Relaxed point defects in BaSr3Ti4O12 (I4mm)

Each is one defect in a periodic cell, named by the atoms that it adds and removes. Nearby atoms may have rearranged, and its site needn't be the most stable one. Unless it was free, the lattice is the bulk crystal's, which may come from another functional.

Ti in place of one Sr atom (Ba4O48Sr11Ti17), loosely relaxed in r2SCAN:
80
Lattice="-7.8444 7.8444 0 7.8444 7.8444 0 0 7.8444 -7.9273" pbc="T T T"
Sr 0.019 11.739 -7.925
O -5.713 13.831 -7.873
O -2.138 13.786 -7.857
O 2.146 13.769 -7.856
O 5.717 13.832 -7.877
Ba 0.019 15.733 -7.896
O -5.857 17.601 -7.862
O 5.855 17.597 -7.858
O -2.004 17.643 -7.849
O 2.002 17.662 -7.848
O 0.007 21.391 -6.061
O -2.125 11.787 -5.974
O 2.116 11.779 -5.968
O 5.747 11.78 -5.955
O 0.004 13.597 -6.012
Ti -5.788 13.687 -6.027
Ti 5.813 13.681 -6.023
Ti -1.96 17.63 -5.956
Ti 2.002 17.625 -5.955
Ti 1.937 9.846 -5.926
Ti -1.898 9.863 -5.927
O -0.003 10.107 -5.937
O -5.754 11.793 -5.948
Ti -1.931 13.747 -5.931
Ti 1.962 13.742 -5.948
O -3.972 17.444 -5.889
O 3.962 17.46 -5.886
O -0.001 17.777 -5.882
O -1.862 15.687 -5.821
O 1.866 15.688 -5.835
O -1.579 7.848 -5.676
O 1.546 7.843 -5.676
O -3.967 13.937 -5.732
O 3.967 13.931 -5.721
Ti -0.024 7.034 -4.671
O -1.514 5.928 -3.88
O 1.528 5.942 -3.883
Sr -3.854 7.903 -3.927
Sr 3.891 7.899 -3.921
O -5.896 9.832 -3.91
O 5.891 9.838 -3.907
O -1.949 9.917 -3.893
O 1.952 9.913 -3.892
Ba -3.921 11.775 -3.932
Sr 0.019 11.759 -3.925
Ba 3.943 11.775 -3.93
O -1.828 13.688 -3.924
O 1.825 13.69 -3.92
Sr 0.014 15.704 -3.947
Sr 0.019 19.483 -3.924
O -3.973 13.777 -2.101
O 3.957 13.783 -2.094
O -0.004 1.985 -1.966
O 5.848 7.855 -2.009
Ti -5.848 9.799 -1.988
Ti -1.9 9.786 -2.023
Ti 1.939 9.788 -2.025
Ti 5.885 9.796 -1.99
Ti -1.947 13.715 -2.014
Ti 1.997 13.725 -2.026
O 1.98 15.699 -2.014
O -1.951 3.943 -1.874
O 1.943 3.936 -1.888
Ti -1.894 5.902 -1.914
Ti 1.931 5.907 -1.939
O -1.996 7.876 -1.933
O 1.994 7.876 -1.93
O -3.925 9.804 -1.917
O 3.922 9.811 -1.911
O 0.001 9.925 -1.88
O -0.009 13.699 -1.858
O -1.991 11.802 -1.829
O 1.979 11.807 -1.842
O -0.002 5.84 -1.65
Ba 0.013 15.711 -0.063
Sr -3.874 7.893 -0.048
Sr 3.9 7.893 -0.047
Sr -3.929 11.722 -0.036
Sr 0.021 11.723 -0.013
Sr 3.948 11.719 -0.038

Ti in place of one Sr atom (Ba4O48Sr11Ti17, charge +2), loosely relaxed in HSE06:
80
Lattice="-7.8444 7.8444 0 7.8444 7.8444 0 0 7.8444 -7.9273" pbc="T T T"
O 2.078 9.848 -7.835
O -1.941 13.657 -7.804
O 1.903 13.664 -7.822
O 5.86 13.738 -7.82
O -5.894 13.751 -7.811
O 2.083 17.649 -7.836
O -2.117 17.662 -7.82
O 5.73 17.699 -7.836
Ti -2.12 9.694 -6.038
O -0.014 9.693 -5.965
Ti 2.111 9.691 -6.038
Ti -5.789 13.68 -5.984
Ti 5.931 13.667 -5.982
Ti 1.98 13.809 -5.965
Ti -1.909 17.661 -5.99
Ti 1.943 17.678 -5.99
O -3.92 13.612 -5.922
O 3.845 13.594 -5.935
Ti -1.854 13.807 -5.943
O -2.098 15.7 -5.89
O 2.07 15.699 -5.888
O -0.009 17.596 -5.94
O -1.901 19.6 -5.885
O 1.861 19.597 -5.898
O -0.044 5.931 -5.835
O 2.046 7.861 -5.808
O -3.91 9.905 -5.772
O 3.879 9.894 -5.767
O -0.021 13.952 -5.811
O 5.749 15.71 -5.838
O -1.526 11.726 -5.716
O 1.491 11.727 -5.738
Ti 0.009 11.048 -4.772
Sr -7.814 11.769 -3.963
O -2.015 5.907 -3.891
O 1.961 5.876 -3.895
Sr 0.023 7.739 -3.942
O -1.529 9.942 -3.88
O 1.476 9.979 -3.872
Ba -3.843 11.794 -3.915
Ba 3.887 11.789 -3.916
O -2.017 13.829 -3.864
O 1.997 13.815 -3.867
Sr -3.855 15.647 -3.916
Sr 3.914 15.631 -3.912
Sr 0.04 15.676 -3.927
O -1.896 17.621 -3.903
O 1.863 17.636 -3.911
Ti -5.793 9.785 -2.068
O -3.918 9.767 -2.051
O 3.813 9.757 -2.076
Ti 5.945 9.795 -2.063
O -0.038 5.823 -1.983
Ti -1.938 5.873 -2.043
Ti 2.004 5.865 -2.043
O -1.938 7.884 -1.97
O 1.882 7.876 -1.99
Ti 1.954 9.834 -1.974
Ti -1.819 9.856 -1.98
Ti -1.872 13.711 -2.041
Ti 1.966 13.707 -2.045
O -0.043 2.022 -1.88
O -2.031 3.924 -1.913
O 1.966 3.922 -1.917
O 3.869 5.945 -1.874
O -3.934 5.954 -1.866
O -5.901 7.88 -1.917
O 5.842 7.875 -1.892
O -0.016 13.751 -1.907
O -2.028 11.803 -1.822
O 1.998 11.807 -1.81
O -0.03 9.902 -1.638
Sr 0.02 3.953 -0.135
Sr -3.844 7.808 -0.094
Sr 3.909 7.795 -0.093
Sr -3.882 11.815 -0.07
Sr 3.924 11.827 -0.08
Ba 0.004 7.82 -0.01
Sr 0.036 11.84 -0.022
Ba 0.014 15.675 -0.009

Ti in place of one Sr atom (Ba4O48Sr11Ti17, charge +1, atomic moments summing to 0.9 μB), loosely relaxed in HSE06:
80
Lattice="-7.8444 7.8444 0 7.8444 7.8444 0 0 7.8444 -7.9273" pbc="T T T"
O 5.726 17.665 -7.858
O 2.054 9.862 -7.841
O -5.903 13.726 -7.818
O -1.951 13.697 -7.824
O 1.903 13.651 -7.82
O 5.861 13.745 -7.822
O -2.103 17.653 -7.832
O 2.084 17.656 -7.82
Ti -2.045 9.724 -6.052
O -0.029 9.712 -5.983
Ti 2.05 9.72 -6.025
Ti -5.801 13.689 -5.987
Ti -1.867 13.733 -5.958
Ti 5.928 13.671 -5.984
Ti 1.98 13.765 -5.967
Ti -1.917 17.632 -5.987
Ti 1.974 17.66 -5.989
O -3.932 13.637 -5.931
O 3.848 13.609 -5.939
O -2.094 15.709 -5.879
O 2.049 15.69 -5.884
O -0.02 17.604 -5.935
O -1.91 19.606 -5.895
O 1.87 19.6 -5.882
O -0.041 5.924 -5.833
O -2.08 7.863 -5.824
O 2.035 7.855 -5.835
O -3.905 9.875 -5.774
O 3.858 9.889 -5.796
O -1.672 11.762 -5.804
O -0.034 13.908 -5.806
O 1.55 11.753 -5.725
Ti 0.006 11.161 -4.658
Sr 0.021 7.766 -3.979
Sr -7.813 11.758 -3.977
Sr 0.034 15.667 -3.952
O -2.015 5.898 -3.888
O 1.964 5.891 -3.892
O 1.592 9.912 -3.87
O -1.542 9.989 -3.882
Ba -3.85 11.774 -3.933
Ba 3.89 11.772 -3.935
O -2.022 13.806 -3.867
O 1.995 13.816 -3.862
Sr 3.921 15.641 -3.936
Sr -3.862 15.658 -3.948
O -1.905 17.633 -3.901
O 1.863 17.623 -3.896
O 3.837 9.748 -2.055
Ti -5.798 9.783 -2.056
Ti 5.937 9.787 -2.058
O -0.038 5.82 -1.983
Ti -1.93 5.87 -2.039
Ti 2.004 5.869 -2.037
O -1.934 7.892 -1.991
O 1.892 7.861 -1.962
O -3.916 9.765 -2.044
Ti -1.825 9.848 -1.985
Ti 1.964 9.825 -2.014
Ti -1.874 13.705 -2.041
Ti 1.972 13.702 -2.041
O -0.045 2.019 -1.885
O -2.031 3.925 -1.899
O 1.964 3.92 -1.925
O 3.871 5.937 -1.872
O -3.938 5.957 -1.863
O -5.901 7.872 -1.905
O 5.851 7.864 -1.914
O -0.019 13.737 -1.918
O -2.029 11.8 -1.817
O 2.007 11.797 -1.823
O -0.019 9.897 -1.672
Sr 0.028 3.921 -0.098
Sr -3.857 7.819 -0.067
Sr 3.919 7.806 -0.082
Sr -3.882 11.792 -0.055
Sr 3.935 11.807 -0.069
Ba 0.015 7.818 -0.001
Sr 0.043 11.818 -0.019
Ba 0.017 15.673 -0.007
